Relaxed structures: P41212 SiO2(101) on P-3m1 BaMg2Sb2(0001)

1 cell of SiO2(101) on 2 of BaMg2Sb2(0001), with [010] along [11-20]; the film is strained by −2.2% and −3.6% in the plane and −0.5% along its normal. The learned potential PET-MAD placed the film on the substrate, for up to three pairs of terminations. DFT then relaxed up to 6 Å on each side of the interface, with the rest of the substrate held and the rest of the film rigid, and the same atoms of each slab alone.

The interface (6 Ba, 12 Mg, 40 O, 12 Sb and 20 Si atoms), relaxed in r2SCAN+rVV10:
90
Lattice="4.7759 0 0 0 8.2721 0 0 0 56" pbc="T T F"
Mg 2.384 1.381 6.509
Mg 4.771 5.517 6.509
Sb 4.774 2.758 7.042
Sb 2.386 6.894 7.042
Ba 0.001 0.003 9.347
Ba 2.389 4.139 9.347
Sb 2.388 1.379 11.529
Sb 0 5.515 11.529
Mg 0 2.757 12.407
Mg 2.388 6.893 12.407
Mg 2.388 1.379 14.425
Mg 0 5.515 14.425
Sb 0 2.757 15.303
Sb 2.388 6.893 15.303
Ba 0 0 17.49
Ba 2.388 4.136 17.49
Sb 2.388 1.379 19.678
Sb 0 5.515 19.678
Mg 0 2.757 20.556
Mg 2.388 6.893 20.556
Mg 2.388 1.379 22.574
Mg 0 5.515 22.574
Sb 0 2.757 23.452
Sb 2.388 6.893 23.452
Ba 4.745 0.006 25.522
Ba 2.436 4.158 25.736
Sb 2.242 1.361 27.435
Sb 0.549 5.352 28.568
Mg 4.573 2.167 28.762
Mg 3.057 7.264 28.802
O 4.211 0.236 29.772
O 4.065 2.474 30.9
Si 1.073 5.273 31.07
Si 4.416 0.875 31.198
O 2.069 4.049 31.51
O 1.197 0.932 31.632
O 1.718 6.629 31.732
Si 3.55 3.626 31.95
O 4.489 4.938 31.921
O 3.558 0.156 32.373
Si 1.986 8.056 32.442
O 3.639 2.871 33.393
O 1.448 8.162 33.947
Si 3.952 3.308 34.92
O 3.567 4.865 34.929
O 0.727 3.128 35.346
Si 0.936 7.787 35.414
O 4.162 7.359 35.47
Si 3.325 6.067 35.948
O 1.776 6.496 35.89
O 3.116 2.453 36.017
O 1.173 0.731 36.439
Si 1.571 2.289 36.435
O 3.717 5.567 37.432
O 1.333 2.853 37.926
Si 3.958 6.131 38.923
O 3.563 7.69 38.917
O 0.727 5.966 39.342
Si 0.936 2.353 39.41
O 4.162 1.925 39.466
Si 3.325 0.633 39.943
O 1.776 1.062 39.886
O 3.116 5.291 40.012
O 1.173 3.568 40.435
Si 1.571 5.127 40.431
O 3.717 0.132 41.428
O 1.333 5.69 41.922
Si 3.958 0.697 42.918
O 3.563 2.256 42.913
O 0.727 0.531 43.337
Si 0.936 5.191 43.405
O 4.162 4.763 43.461
Si 3.325 3.47 43.939
O 1.776 3.899 43.881
O 3.116 8.128 44.007
Si 1.567 7.966 44.429
O 1.178 6.401 44.451
O 3.794 2.994 45.385
O 1.339 0.207 45.952
Si 4.324 3.278 46.873
O 1.113 3.024 46.977
O 4.023 4.918 47.122
Si 1.16 8.087 47.503
Si 3.491 6.273 47.622
O 1.978 6.651 47.741
O 4.408 7.533 47.768
O 3.481 2.426 47.907
Si 1.907 2.591 48.402
O 1.5 0.953 48.533
O 1.652 3.603 49.53

The strained slab of P41212 SiO2(101) alone (40 O and 20 Si atoms), relaxed in r2SCAN+rVV10:
60
Lattice="4.7759 0 0 0 8.2721 0 0 0 33.6" pbc="T T F"
O 4.124 7.507 7.119
O 3.904 1.978 7.966
Si 4.349 0.352 8.151
O 1.145 0.585 8.627
O 2.061 3.756 8.636
O 4.415 4.571 8.736
Si 1.135 5.015 8.775
Si 3.561 3.159 8.951
O 1.667 6.335 9.371
Si 1.981 7.966 9.637
O 3.544 8.253 9.593
O 3.689 2.777 10.52
O 1.414 8.241 11.118
Si 3.936 3.263 12.047
O 3.547 4.827 12.048
O 0.71 3.1 12.48
Si 0.919 7.76 12.549
O 4.145 7.332 12.604
O 1.759 6.468 13.024
Si 3.308 6.04 13.082
O 3.099 2.425 13.151
O 1.156 0.703 13.574
Si 1.553 2.261 13.57
O 3.7 5.539 14.566
O 1.316 2.825 15.06
Si 3.941 6.103 16.057
O 3.546 7.662 16.052
Si 0.919 2.325 16.544
O 0.71 5.938 16.476
O 4.145 1.897 16.6
O 1.759 1.034 17.02
Si 3.308 0.605 17.078
O 3.099 5.263 17.146
O 1.156 3.541 17.569
Si 1.553 5.099 17.565
O 3.7 0.105 18.562
O 1.316 5.663 19.056
O 3.546 2.228 20.047
Si 3.941 0.669 20.052
O 0.71 0.504 20.471
Si 0.919 5.163 20.539
O 4.145 4.735 20.595
O 1.759 3.872 21.015
Si 3.308 3.443 21.073
O 3.099 8.101 21.142
O 1.161 6.373 21.586
Si 1.55 7.938 21.563
O 3.777 2.966 22.519
O 1.321 0.179 23.086
Si 4.307 3.25 24.007
O 1.096 2.997 24.111
O 4.006 4.891 24.257
Si 1.143 8.059 24.638
Si 3.474 6.246 24.756
O 1.961 6.623 24.875
O 4.391 7.505 24.902
O 3.464 2.398 25.041
Si 1.89 2.564 25.536
O 1.483 0.925 25.667
O 1.634 3.575 26.664
